Relaxed structures from a DFT study of a 4-layer stack of MoS2 in AbA BcB AbA BaB stacking; sites lettered from the bottom, anions in capitals

They can include metastable forms, forms that only their symmetry keeps from distorting, and reference structures, such as a clean host or a free molecule. Many lattices were held, and may come from another functional.

A free-standing sheet (4 Mo and 8 S atoms), relaxed in r2SCAN+rVV10:
12
Lattice="2.7463 -1.5856 0 2.7463 1.5856 0 0 0 37" pbc="T T F"
S 0 0 7.616
Mo 1.831 0 9.174
S 0 0 10.733
S 1.831 0 13.832
Mo 3.662 0 15.39
S 1.831 0 16.949
S 0 0 20.041
Mo 1.831 0 21.599
S 0 0 23.158
S 1.831 0 26.278
Mo 0 0 27.837
S 1.831 0 29.395

A free-standing sheet (4 Mo and 8 S atoms), relaxed in rev-vdW-DF2:
12
Lattice="2.7394 -1.5816 0 2.7394 1.5816 0 0 0 37" pbc="T T F"
S 0 0 7.68
Mo 1.826 0 9.251
S 0 0 10.824
S 1.826 0 13.842
Mo 3.653 0 15.413
S 1.826 0 16.985
S 0 0 20.002
Mo 1.826 0 21.574
S 0 0 23.147
S 1.826 0 26.188
Mo 0 0 27.761
S 1.826 0 29.332

A free-standing sheet (4 Mo and 8 S atoms), relaxed in optB86b-vdW:
12
Lattice="2.7376 -1.5805 0 2.7376 1.5805 0 0 0 37" pbc="T T F"
S 0 0 7.651
Mo 1.825 0 9.223
S 0 0 10.795
S 1.825 0 13.832
Mo 3.65 0 15.404
S 1.825 0 16.976
S 0 0 20.012
Mo 1.825 0 21.584
S 0 0 23.157
S 1.825 0 26.216
Mo 0 0 27.789
S 1.825 0 29.361

A free-standing sheet (4 Mo and 8 S atoms), relaxed in LDA:
12
Lattice="2.7023 -1.5602 0 2.7023 1.5602 0 0 0 37" pbc="T T F"
S 0 0 7.919
Mo 1.802 0 9.475
S 0 0 11.034
S 1.802 0 13.926
Mo 3.603 0 15.484
S 1.802 0 17.042
S 0 0 19.939
Mo 1.802 0 21.498
S 0 0 23.056
S 1.802 0 25.984
Mo 0 0 27.543
S 1.802 0 29.099
